Relaxed surfaces of V8B18Li5NaMg2F2 (P3m1)

Miller indices refer to the conventional cell with roughly a = 3.0 Å, c = 46.0 Å. A slab's termination, or an adsorbate's site, needn't be the most stable one. Unless it was free, the lattice is the bulk crystal's, which may come from another functional.

A (10-17) slab (90 B, 10 F, 25 Li, 10 Mg, 5 Na and 40 V atoms), relaxed in r2SCAN with the first 67 atoms held:
180
Lattice="2.9851 0 0 1.4926 49.4269 0 0 0 26.7819" pbc="T T F"
B 2.985 6.81 11.244
B 2.985 30.32 11.234
Li 1.493 23.504 11.331
B 1.493 0.247 11.44
V 1.493 5.061 11.482
Mg 1.493 14.894 11.647
B 1.493 43.119 11.639
B 2.985 3.368 11.742
V 1.493 47.951 11.689
Li 2.985 17.58 11.778
B 2.985 36.563 11.838
Mg 1.493 20.276 11.913
V 2.985 41.404 11.891
B 2.985 46.237 11.94
B 1.493 29.994 12.032
V 1.493 34.851 12.091
B 1.493 39.685 12.141
Na 1.493 11.477 12.155
Li 2.985 28.122 12.221
B 2.985 33.127 12.338
B 1.493 3.052 12.544
F 1.493 26.466 12.496
Li 1.493 7.932 12.612
B 1.493 45.921 12.742
V 2.985 1.329 12.792
B 2.985 6.179 12.848
B 2.985 39.37 12.943
Li 2.985 25.31 12.967
V 2.985 44.203 12.992
B 2.985 49.043 13.044
B 1.493 32.81 13.14
V 1.493 37.655 13.194
B 1.493 42.488 13.243
F 1.493 23.72 13.267
V 2.985 31.12 13.401
B 2.985 35.932 13.442
B 1.493 29.374 13.64
B 1.493 5.863 13.65
Li 2.985 22.558 13.736
B 1.493 48.727 13.846
V 2.985 4.114 13.888
B 2.985 42.172 14.045
B 1.493 2.421 14.148
Mg 2.985 13.948 14.053
V 2.985 47.005 14.095
Li 1.493 16.633 14.183
B 1.493 35.617 14.244
Mg 2.985 19.33 14.318
V 1.493 40.457 14.296
B 1.493 45.29 14.346
B 2.985 29.047 14.437
V 2.985 33.904 14.496
B 2.985 38.738 14.546
Na 2.985 10.531 14.561
Li 1.493 27.175 14.627
B 1.493 32.18 14.744
B 2.985 2.106 14.95
F 2.985 25.52 14.902
Li 2.985 6.985 15.018
B 2.985 44.975 15.148
V 1.493 0.382 15.198
B 1.493 5.232 15.254
B 1.493 38.423 15.348
Li 1.493 24.364 15.373
V 1.493 43.256 15.398
B 1.493 48.096 15.45
B 2.985 31.863 15.545
Li 1.493 9.528 7.653
Li 2.985 29.652 7.715
B 2.985 34.857 7.705
B 1.493 4.787 7.817
F 1.493 28.348 7.89
B 1.493 47.703 7.994
V 2.985 3.228 8.133
B 1.493 1.553 8.237
B 2.985 7.938 8.166
B 1.493 34.632 8.179
B 2.985 41.17 8.196
V 2.985 46.145 8.325
Li 2.985 27.076 8.38
B 1.493 44.462 8.432
V 1.493 39.614 8.527
B 1.493 7.571 8.629
B 2.985 37.92 8.638
F 1.493 25.622 8.687
B 2.985 1.074 8.814
V 2.985 32.971 8.752
B 1.493 31.348 8.907
Na 2.985 12.667 8.999
Li 2.985 24.508 9.005
B 2.985 43.977 9.008
V 2.985 5.904 9.076
Mg 2.985 15.989 9.15
Li 1.493 18.661 9.221
B 1.493 37.483 9.285
V 2.985 48.867 9.257
B 1.493 4.257 9.402
Mg 2.985 21.36 9.418
V 1.493 42.334 9.455
B 2.985 30.925 9.589
B 1.493 47.173 9.589
V 2.985 35.827 9.69
B 2.985 40.638 9.792
Li 1.493 29.058 9.91
B 1.493 34.094 9.914
B 2.985 3.942 10.176
Li 2.985 8.862 10.201
F 2.985 27.427 10.226
V 1.493 2.242 10.433
B 1.493 7.072 10.402
B 2.985 46.834 10.369
B 2.985 0.548 10.584
Li 1.493 26.233 10.629
B 1.493 40.301 10.57
V 1.493 45.142 10.631
B 2.985 33.764 10.732
V 2.985 38.599 10.835
B 2.985 43.435 10.782
F 2.985 24.653 10.937
V 1.493 32.062 11.038
B 1.493 36.9 11.012
F 2.985 22.778 15.644
V 2.985 36.705 15.6
B 2.985 41.549 15.68
V 1.493 30.213 15.787
B 1.493 34.998 15.87
Li 1.493 21.591 16.036
B 2.985 28.424 16.037
B 2.985 4.903 16.107
V 1.493 3.155 16.243
B 2.985 47.764 16.301
B 2.985 1.464 16.518
B 1.493 41.234 16.522
V 1.493 46.063 16.454
Mg 1.493 12.864 16.704
Li 2.985 15.586 16.748
B 2.985 34.697 16.703
V 2.985 39.525 16.664
B 2.985 44.371 16.721
Mg 1.493 18.309 16.793
B 1.493 28.166 16.86
V 1.493 32.984 16.879
B 1.493 37.836 16.917
Li 2.985 26.182 17.122
F 1.493 24.599 17.213
B 2.985 31.263 17.173
B 1.493 1.111 17.295
Na 1.493 9.415 17.444
Li 1.493 5.91 17.525
Li 2.985 23.454 17.542
B 1.493 44.031 17.501
V 1.493 48.847 17.615
B 2.985 4.194 17.738
B 2.985 37.51 17.699
V 2.985 42.338 17.849
F 1.493 21.867 17.931
B 1.493 30.952 18.046
V 1.493 35.846 18.012
V 2.985 29.261 18.051
B 2.985 47.225 18.084
Li 2.985 20.724 18.349
B 1.493 40.694 18.292
B 1.493 3.708 18.399
B 2.985 34.2 18.448
V 2.985 2.104 18.582
B 1.493 27.666 18.675
B 1.493 46.741 18.656
V 2.985 45.059 18.765
B 1.493 0.543 18.885
B 2.985 40.211 18.867
V 1.493 38.537 18.97
B 2.985 27.428 19.128
V 2.985 32.182 19.104
B 1.493 33.722 19.056
B 1.493 43.504 19.099
Mg 2.985 11.939 19.288
Li 1.493 14.689 19.324
Mg 2.985 17.441 19.33
B 2.985 36.972 19.29
Na 2.985 8.787 20.534

A (01-18) slab (90 B, 10 F, 25 Li, 10 Mg, 5 Na and 40 V atoms), relaxed in r2SCAN with the first 66 atoms held:
180
Lattice="2.9851 0 0 0 50.4308 0 0 0 26.4938" pbc="T T F"
Li 0 19.615 11.07
Li 0 27.987 11.084
Li 1.493 25.554 11.233
B 1.493 8.529 11.33
B 0 1.965 11.447
Li 0 10.292 11.482
V 1.493 3.688 11.617
Mg 0 22.656 11.592
B 1.493 45.838 11.561
B 0 39.281 11.675
V 0 47.564 11.73
B 0 5.421 11.783
B 1.493 32.71 11.795
V 1.493 41.013 11.841
V 0 34.477 11.946
B 1.493 49.292 11.898
B 0 42.738 12.01
B 1.493 36.178 12.126
F 0 29.518 12.286
F 1.493 27.091 12.432
B 1.493 5.774 12.569
V 0 7.478 12.748
B 0 49.645 12.684
B 1.493 43.092 12.796
V 1.493 0.939 12.853
B 1.493 9.236 12.902
Mg 1.493 17.646 12.9
B 0 36.53 12.912
B 0 2.671 13.019
V 0 44.82 12.964
V 1.493 38.265 13.077
B 1.493 46.545 13.133
B 0 39.988 13.247
Na 0 14.562 13.342
Li 0 31.538 13.267
Li 1.493 20.675 13.427
Li 1.493 29.047 13.442
B 1.493 33.427 13.362
Li 0 26.615 13.591
B 0 9.589 13.688
B 1.493 3.025 13.805
Li 1.493 11.352 13.84
Mg 1.493 23.716 13.95
B 0 46.899 13.919
V 0 4.748 13.975
B 1.493 40.341 14.033
B 1.493 6.481 14.141
V 1.493 48.624 14.088
B 0 33.77 14.153
V 0 42.074 14.199
V 1.493 35.537 14.304
B 0 50.352 14.256
B 1.493 43.798 14.368
B 0 37.238 14.483
F 1.493 30.578 14.644
F 0 28.151 14.79
B 0 6.834 14.927
B 1.493 0.275 15.042
V 1.493 8.538 15.105
V 0 1.999 15.211
B 0 44.152 15.154
B 0 10.296 15.26
Mg 0 18.706 15.258
B 1.493 37.59 15.27
V 1.493 45.88 15.322
B 1.493 3.732 15.377
Li 1.493 27.468 7.071
Na 0 12.363 7.315
F 0 28.341 7.378
B 1.493 34.298 7.607
F 1.493 25.799 7.698
B 1.493 3.676 7.926
Mg 1.493 15.466 7.871
B 0 47.629 8.027
B 0 34.602 8.052
B 1.493 41.101 8.145
V 0 5.251 8.156
B 0 0.456 8.309
B 1.493 6.862 8.263
V 1.493 49.2 8.283
V 0 42.676 8.392
B 1.493 44.356 8.418
Li 1.493 18.498 8.532
V 1.493 36.271 8.523
B 0 37.898 8.547
Li 0 25.611 8.588
Li 0 29.338 8.837
B 1.493 0.967 8.859
B 0 7.381 8.899
B 1.493 31.559 8.855
B 0 44.865 8.974
Li 1.493 9.114 9.052
B 1.493 38.387 9.076
V 0 2.612 9.247
Mg 1.493 21.48 9.196
B 0 31.702 9.346
V 1.493 46.527 9.338
B 1.493 4.318 9.488
V 0 40.024 9.477
V 1.493 33.533 9.621
B 0 48.236 9.595
B 0 35.215 9.744
B 1.493 41.71 9.71
F 1.493 28.736 10.063
B 0 4.707 10.247
V 1.493 6.411 10.441
Na 1.493 13.274 10.389
Mg 0 16.5 10.409
F 0 26.064 10.369
B 1.493 48.612 10.358
B 0 8.16 10.495
B 0 42.077 10.473
V 0 50.315 10.541
B 1.493 1.593 10.613
B 1.493 35.53 10.55
V 1.493 43.778 10.648
B 0 45.489 10.717
V 0 37.252 10.784
B 1.493 38.95 10.835
Li 1.493 30.415 10.973
B 0 32.364 10.992
V 0 39.345 15.45
Li 1.493 32.67 15.548
B 0 47.604 15.522
Li 0 29.98 15.635
B 1.493 41.066 15.607
B 0 34.482 15.729
Li 1.493 27.479 15.837
Li 0 21.715 15.964
B 1.493 10.603 16.089
B 0 4.076 16.218
Li 0 12.388 16.198
V 1.493 5.775 16.288
Na 1.493 15.85 16.35
B 1.493 47.961 16.348
B 0 41.433 16.42
V 0 49.676 16.408
B 0 7.487 16.464
Mg 0 24.738 16.531
B 1.493 34.817 16.537
V 1.493 43.147 16.508
B 1.493 0.947 16.583
V 0 36.601 16.633
B 0 44.839 16.694
B 1.493 38.336 16.871
F 0 31.331 17.036
B 1.493 7.839 17.222
F 1.493 28.926 17.152
B 0 1.324 17.346
V 0 9.507 17.468
B 1.493 45.213 17.457
V 1.493 3.033 17.596
B 0 38.731 17.729
V 1.493 40.47 17.681
V 0 46.921 17.726
B 1.493 11.21 17.833
Mg 1.493 19.631 17.824
Li 1.493 30.704 17.782
Li 0 33.894 17.909
B 0 4.688 17.961
Li 0 28.051 18.08
B 1.493 35.539 18.14
B 1.493 48.59 18.092
B 0 42.028 18.205
B 0 11.583 18.284
B 1.493 5.193 18.514
V 0 6.874 18.537
Li 1.493 22.662 18.478
B 0 49.105 18.638
V 1.493 0.36 18.661
B 1.493 42.543 18.729
B 1.493 8.446 18.781
Li 1.493 13.225 18.754
B 0 36.056 18.793
V 1.493 37.545 18.834
V 0 44.244 18.763
B 0 1.933 18.913
B 1.493 45.812 19.029
Mg 1.493 25.602 19.136
Na 0 16.869 19.37

A (10-17) slab (90 B, 10 F, 25 Li, 10 Mg, 5 Na and 40 V atoms), relaxed in r2SCAN with the first 68 atoms held:
180
Lattice="2.9851 0 0 1.4926 49.4269 0 0 0 26.7314" pbc="T T F"
Li 2.985 22.558 11.214
B 1.493 48.727 11.323
V 2.985 4.114 11.365
Mg 2.985 13.948 11.53
B 2.985 42.172 11.522
B 1.493 2.421 11.625
V 2.985 47.005 11.572
Li 1.493 16.633 11.661
B 1.493 35.617 11.721
Mg 2.985 19.33 11.796
V 1.493 40.457 11.774
B 1.493 45.29 11.823
B 2.985 29.047 11.915
Na 2.985 10.531 12.038
V 2.985 33.904 11.974
B 2.985 38.738 12.024
Li 1.493 27.175 12.104
B 1.493 32.18 12.221
B 2.985 2.106 12.427
F 2.985 25.52 12.379
Li 2.985 6.985 12.495
B 2.985 44.975 12.625
V 1.493 0.382 12.675
B 1.493 5.232 12.731
B 1.493 38.423 12.826
Li 1.493 24.364 12.85
V 1.493 43.256 12.875
B 1.493 48.096 12.927
B 2.985 31.863 13.023
V 2.985 36.708 13.077
B 2.985 41.541 13.126
F 2.985 22.773 13.15
V 1.493 30.174 13.284
B 1.493 34.986 13.325
B 2.985 4.917 13.533
B 2.985 28.427 13.523
Li 1.493 21.611 13.619
B 2.985 47.781 13.729
V 1.493 3.168 13.771
Mg 1.493 13.001 13.936
B 1.493 41.226 13.928
B 2.985 1.475 14.031
V 1.493 46.058 13.978
Li 2.985 15.687 14.066
B 2.985 34.67 14.127
Mg 1.493 18.383 14.201
V 2.985 39.511 14.179
B 2.985 44.344 14.229
B 1.493 28.101 14.32
Na 1.493 9.584 14.443
V 1.493 32.958 14.379
B 1.493 37.792 14.429
Li 2.985 26.229 14.51
B 2.985 31.234 14.627
B 1.493 1.159 14.833
F 1.493 24.573 14.785
Li 1.493 6.039 14.901
B 1.493 44.028 15.031
B 2.985 4.286 15.137
V 1.493 48.863 15.081
B 2.985 37.477 15.231
Li 2.985 23.417 15.256
V 2.985 42.31 15.281
B 2.985 47.15 15.333
B 1.493 30.917 15.428
V 1.493 35.762 15.483
B 1.493 40.595 15.532
F 1.493 21.827 15.556
Li 2.985 8.56 7.492
B 1.493 33.955 7.598
B 2.985 3.825 7.692
B 2.985 46.755 7.878
V 1.493 2.272 8.014
B 1.493 6.976 8.019
F 2.985 27.156 7.974
B 2.985 0.599 8.12
B 2.985 33.706 8.058
B 1.493 40.225 8.08
Li 1.493 26.254 8.157
V 1.493 45.198 8.207
B 2.985 43.515 8.315
V 2.985 38.671 8.409
B 2.985 6.612 8.483
B 1.493 36.976 8.52
V 1.493 32.035 8.633
B 1.493 0.121 8.696
F 2.985 24.492 8.686
B 2.985 30.467 8.823
V 1.493 4.947 8.94
Na 1.493 11.673 8.881
B 1.493 43.03 8.89
Mg 1.493 14.983 9.021
Li 1.493 23.581 8.962
Li 2.985 17.63 9.09
V 1.493 47.917 9.142
B 2.985 36.543 9.172
B 2.985 3.304 9.281
Mg 1.493 20.28 9.296
V 2.985 41.389 9.339
Li 2.985 28.035 9.528
B 1.493 30.019 9.47
B 2.985 46.224 9.473
V 1.493 34.893 9.583
B 1.493 39.693 9.676
B 2.985 33.157 9.793
B 1.493 2.992 10.057
Li 1.493 7.909 10.055
F 1.493 26.464 10.22
V 2.985 1.293 10.316
B 2.985 6.118 10.261
B 1.493 45.887 10.252
Li 2.985 25.368 10.458
B 2.985 39.355 10.453
V 2.985 44.195 10.514
B 2.985 49.027 10.467
B 1.493 32.832 10.619
V 1.493 37.653 10.719
B 1.493 42.488 10.665
F 1.493 23.573 10.872
V 2.985 31.129 10.935
B 2.985 35.957 10.899
B 1.493 5.85 11.089
B 1.493 29.371 11.096
V 2.985 29.264 15.672
B 2.985 34.049 15.757
Li 2.985 20.653 15.942
B 1.493 27.47 15.913
B 1.493 3.955 15.99
V 2.985 2.209 16.125
B 1.493 46.817 16.184
V 2.985 45.115 16.336
B 1.493 0.517 16.401
B 2.985 40.288 16.392
V 1.493 38.579 16.545
Mg 2.985 11.918 16.587
Li 1.493 14.642 16.631
B 1.493 33.747 16.592
B 1.493 43.424 16.602
Mg 2.985 17.372 16.685
B 2.985 27.242 16.737
V 2.985 32.035 16.759
B 2.985 36.887 16.799
B 1.493 30.324 17.046
B 2.985 0.164 17.177
F 2.985 23.676 17.15
Li 1.493 25.335 17.174
Na 2.985 8.475 17.325
Li 2.985 4.96 17.409
Li 1.493 22.539 17.426
B 2.985 43.083 17.382
V 2.985 47.899 17.498
B 1.493 3.246 17.621
B 1.493 36.563 17.583
V 1.493 41.39 17.718
F 2.985 20.916 17.836
V 1.493 28.333 17.911
B 2.985 30.009 17.924
V 2.985 34.898 17.906
B 1.493 46.277 17.967
Li 1.493 19.79 18.247
B 2.985 39.75 18.162
B 2.985 2.76 18.282
B 1.493 33.232 18.339
V 1.493 1.156 18.465
B 2.985 45.792 18.539
B 2.985 26.845 18.599
V 1.493 44.109 18.647
B 1.493 39.268 18.742
V 2.985 37.595 18.849
B 1.493 49.022 18.768
B 2.985 32.754 18.939
V 1.493 31.195 19.009
B 2.985 42.553 18.977
Mg 1.493 10.998 19.174
Li 2.985 13.744 19.211
Mg 1.493 16.488 19.217
B 1.493 26.781 19.227
B 1.493 36.028 19.174
Li 2.985 28.488 20.179
Na 1.493 7.846 20.404

A (01-17) slab (90 B, 10 F, 25 Li, 10 Mg, 5 Na and 40 V atoms), relaxed in r2SCAN with the first 69 atoms held:
180
Lattice="2.9851 0 0 -1.4926 49.4269 0 0 0 26.8631" pbc="T T F"
Li 1.493 34.747 11.244
Li 1.493 29.814 11.333
Li 0 32.251 11.301
B 0 46.311 11.325
B 0 36.63 11.43
V 0 41.476 11.375
B 0 3.435 11.526
Mg 0 26.902 11.553
B 1.493 43.189 11.627
V 1.493 48.029 11.575
B 1.493 9.993 11.724
B 1.493 0.317 11.826
V 1.493 5.15 11.777
B 0 6.872 12.025
V 0 11.686 11.984
B 1.493 13.435 12.221
B 1.493 36.935 12.236
B 0 43.504 12.429
V 0 38.692 12.47
B 0 0.633 12.628
Mg 1.493 21.835 12.62
F 1.493 31.292 12.604
F 0 33.723 12.574
B 1.493 40.383 12.731
V 1.493 45.227 12.678
B 1.493 7.188 12.827
V 1.493 2.348 12.879
Na 0 18.734 12.915
B 0 46.941 12.929
B 0 13.75 13.023
B 0 4.066 13.129
V 0 8.901 13.079
B 1.493 10.624 13.327
Li 1.493 15.504 13.26
Li 1.493 24.836 13.292
B 0 40.697 13.534
Li 0 30.761 13.739
Li 1.493 33.198 13.706
Li 0 35.694 13.65
B 1.493 47.257 13.731
B 1.493 37.577 13.835
V 1.493 42.423 13.781
B 1.493 4.382 13.931
Mg 1.493 27.848 13.959
B 0 44.135 14.033
V 0 48.976 13.981
B 0 10.94 14.129
B 0 1.264 14.232
V 0 6.096 14.183
B 1.493 7.819 14.431
V 1.493 12.633 14.389
B 0 14.382 14.627
B 0 37.881 14.642
B 1.493 44.451 14.835
V 1.493 39.639 14.876
B 1.493 1.579 15.034
Mg 0 22.782 15.026
F 0 32.238 15.01
F 1.493 34.669 14.979
B 0 41.33 15.137
V 0 46.173 15.083
B 0 8.134 15.233
V 0 3.294 15.285
Na 1.493 19.68 15.321
B 1.493 47.888 15.335
B 1.493 14.697 15.429
B 1.493 5.013 15.535
V 1.493 9.847 15.485
Li 0 16.45 15.665
Na 0 16.832 6.751
Li 1.493 31.808 7.273
Mg 1.493 19.887 7.463
F 0 32.682 7.581
B 1.493 11.61 7.663
B 0 41.753 7.69
F 1.493 30.119 7.831
V 0 36.98 7.893
B 1.493 38.543 7.923
B 1.493 48.273 7.88
V 1.493 43.313 8.008
B 1.493 5.384 8.084
B 0 11.857 8.09
B 0 44.987 8.119
V 1.493 0.404 8.21
Li 1.493 22.873 8.215
B 0 2.088 8.319
V 0 6.939 8.418
B 1.493 8.64 8.53
Li 1.493 13.694 8.457
B 0 39.007 8.525
Li 0 29.883 8.713
B 1.493 45.468 8.695
B 1.493 2.573 8.895
B 1.493 35.921 8.977
V 1.493 40.631 8.967
Mg 1.493 25.82 9.099
Li 0 33.638 9.07
V 0 47.11 9.137
B 0 9.067 9.175
V 0 4.218 9.339
B 0 42.287 9.281
B 1.493 48.804 9.475
V 1.493 10.677 9.646
B 1.493 5.914 9.68
B 0 12.487 9.763
B 0 36.034 9.8
Na 1.493 17.542 9.868
Mg 0 20.786 10.05
V 1.493 37.815 10.122
B 1.493 42.612 10.059
F 1.493 33.07 10.281
B 0 39.494 10.277
V 0 44.298 10.318
B 0 49.143 10.255
V 0 1.411 10.517
B 0 6.25 10.459
F 0 30.367 10.491
B 1.493 46.005 10.465
B 1.493 12.792 10.598
B 1.493 3.118 10.669
V 1.493 7.953 10.723
Li 0 23.787 10.779
B 0 9.635 10.916
Li 0 14.509 10.857
B 1.493 39.778 11.111
B 0 11.552 15.753
Li 0 25.822 15.847
B 1.493 41.681 15.949
Li 1.493 31.531 16.014
Li 0 34.021 15.966
Li 1.493 36.749 15.957
V 0 43.364 16.139
B 0 38.522 16.245
B 0 48.205 16.192
V 0 0.485 16.344
B 0 5.319 16.395
B 1.493 45.07 16.402
V 1.493 7.027 16.545
B 1.493 2.18 16.606
B 1.493 11.848 16.583
Mg 0 28.799 16.577
V 0 13.541 16.745
B 0 8.716 16.801
B 1.493 15.304 17.046
B 1.493 38.81 17.078
V 0 40.627 17.217
B 0 45.405 17.181
B 0 2.519 17.385
F 1.493 32.987 17.355
V 1.493 47.102 17.522
B 1.493 9.045 17.58
Mg 1.493 23.759 17.587
F 0 35.417 17.556
V 1.493 4.213 17.724
B 1.493 42.243 17.691
V 0 10.704 17.896
B 0 15.505 17.882
B 0 48.749 17.964
B 0 5.857 18.165
Li 1.493 17.268 18.214
Li 1.493 34.664 18.191
B 1.493 12.345 18.328
Li 0 32.033 18.268
Li 0 37.631 18.295
B 0 42.673 18.333
Na 0 20.763 18.375
Li 1.493 26.683 18.417
V 1.493 44.377 18.443
B 1.493 49.234 18.542
V 1.493 1.492 18.65
B 1.493 6.339 18.742
B 1.493 39.414 18.767
B 0 45.932 18.778
V 0 8.014 18.85
B 0 12.817 18.93
B 0 3.05 18.98
V 1.493 14.371 18.964
B 1.493 9.575 19.171
Mg 1.493 29.568 19.216
B 0 39.664 19.193

A (10-15) slab (90 B, 10 F, 25 Li, 10 Mg, 5 Na and 40 V atoms), relaxed in r2SCAN with the first 67 atoms held:
180
Lattice="2.9851 0 0 1.4926 47.7768 0 0 0 27.2743" pbc="T T F"
B 2.985 2.074 11.487
B 2.985 8.35 11.461
B 1.493 37.313 11.544
B 2.985 40.449 11.53
B 2.985 46.715 11.501
B 1.493 31.041 11.572
F 1.493 25.378 11.77
V 1.493 6.634 11.873
Na 1.493 13.086 11.896
V 1.493 45.03 11.922
V 2.985 35.635 11.967
B 1.493 1.841 12.317
B 2.985 4.976 12.303
B 2.985 43.349 12.345
Li 2.985 24.27 12.354
B 2.985 30.796 12.398
B 1.493 33.944 12.388
B 1.493 40.217 12.36
V 2.985 0.152 12.737
Li 1.493 9.604 12.708
Li 1.493 28.953 12.775
V 2.985 38.536 12.783
B 1.493 4.743 13.132
B 2.985 7.884 13.12
F 2.985 27.334 13.215
B 2.985 33.71 13.217
B 1.493 36.847 13.203
B 1.493 43.116 13.175
B 2.985 46.248 13.16
Mg 2.985 21.117 13.258
Li 1.493 18.42 13.395
Mg 2.985 15.735 13.536
V 2.985 3.053 13.552
V 1.493 32.055 13.647
V 2.985 41.435 13.597
Li 1.493 26.231 13.8
B 1.493 7.651 13.949
B 1.493 1.374 13.976
B 2.985 36.614 14.033
B 1.493 39.75 14.019
B 1.493 46.015 13.99
B 2.985 30.341 14.06
F 2.985 24.679 14.259
V 2.985 5.935 14.362
Na 2.985 12.386 14.385
V 2.985 44.331 14.411
V 1.493 34.935 14.456
B 2.985 1.141 14.805
B 1.493 4.277 14.791
Li 1.493 23.57 14.843
B 2.985 39.517 14.849
B 1.493 42.65 14.834
B 1.493 30.097 14.887
B 2.985 33.245 14.876
Li 2.985 8.905 15.197
V 2.985 47.229 15.226
Li 2.985 28.254 15.264
V 1.493 37.836 15.271
B 2.985 4.043 15.621
B 1.493 7.185 15.609
B 1.493 45.549 15.649
Mg 1.493 20.417 15.747
F 1.493 26.634 15.704
B 1.493 33.01 15.705
B 2.985 36.148 15.692
B 2.985 42.416 15.664
Li 2.985 17.721 15.884
Li 1.493 10.667 7.561
B 1.493 35.193 7.616
V 2.985 1.437 7.976
V 2.985 39.845 8.014
Li 1.493 19.941 8.072
Mg 2.985 22.615 8.075
Li 1.493 30.016 8.133
B 2.985 35.01 8.106
B 1.493 6.013 8.242
B 1.493 38.306 8.234
B 2.985 47.684 8.187
B 2.985 9.156 8.267
Mg 2.985 17.253 8.307
B 1.493 44.411 8.268
F 2.985 28.772 8.43
Na 2.985 13.912 8.576
V 2.985 4.542 8.696
V 2.985 42.932 8.731
B 1.493 8.856 8.781
V 1.493 33.417 8.836
B 1.493 47.268 8.835
B 1.493 2.769 8.889
B 2.985 37.948 8.943
B 1.493 41.17 8.929
Li 1.493 27.526 9.045
B 2.985 31.827 9.158
V 2.985 7.273 9.403
F 2.985 26.179 9.487
V 1.493 36.335 9.506
V 2.985 45.689 9.452
B 2.985 2.542 9.796
Li 1.493 25.039 9.836
B 2.985 40.938 9.842
B 1.493 5.647 9.873
B 1.493 31.473 9.877
B 2.985 34.655 9.885
B 1.493 44.046 9.907
Li 2.985 10.277 10.2
V 1.493 0.867 10.272
V 1.493 39.255 10.318
Li 2.985 29.634 10.382
B 1.493 8.532 10.605
Mg 1.493 21.845 10.623
B 1.493 46.935 10.632
B 2.985 5.41 10.678
Li 2.985 19.149 10.716
B 1.493 34.407 10.73
B 2.985 37.557 10.697
B 2.985 43.794 10.717
Mg 1.493 16.349 10.877
F 1.493 28.086 10.86
V 1.493 3.729 11.076
V 1.493 42.126 11.115
V 2.985 32.752 11.205
Li 2.985 26.907 11.349
V 1.493 2.346 16.027
V 2.985 31.388 16.108
V 1.493 40.736 16.075
Mg 1.493 14.939 16.242
Li 2.985 25.581 16.177
B 2.985 0.668 16.49
B 2.985 6.953 16.485
B 1.493 29.633 16.537
B 1.493 35.923 16.534
B 2.985 39.066 16.535
B 2.985 45.304 16.497
F 1.493 23.973 16.682
V 1.493 5.231 16.795
V 1.493 43.641 16.846
V 2.985 34.255 16.916
B 2.985 3.573 17.237
Li 2.985 22.852 17.201
Na 1.493 11.559 17.338
B 2.985 41.977 17.283
B 1.493 0.423 17.351
B 2.985 29.462 17.381
B 1.493 32.566 17.385
B 1.493 38.834 17.398
V 2.985 37.153 17.712
V 1.493 46.5 17.684
Li 1.493 8.103 17.788
Li 1.493 27.52 17.824
B 1.493 3.333 18.037
F 2.985 25.992 18.017
B 1.493 41.754 18.086
B 2.985 6.422 18.179
B 2.985 32.349 18.289
B 1.493 35.55 18.278
B 2.985 44.904 18.268
Mg 2.985 19.712 18.398
V 2.985 1.695 18.536
Li 1.493 24.897 18.461
V 1.493 30.67 18.454
Li 1.493 16.968 18.55
V 2.985 40.122 18.587
B 1.493 6.014 18.887
Mg 2.985 14.247 18.91
B 2.985 35.21 19.002
B 1.493 44.55 18.968
B 1.493 0.01 19.133
F 2.985 23.404 19.055
V 2.985 4.443 19.223
B 2.985 29.148 19.239
V 1.493 33.672 19.222
B 1.493 38.427 19.179
V 2.985 42.892 19.248
Li 1.493 22.321 19.497
B 2.985 38.199 19.647
B 1.493 47.567 19.612
B 1.493 2.916 19.662
B 1.493 28.952 19.71
B 1.493 41.373 19.715
Na 2.985 11.234 20.446
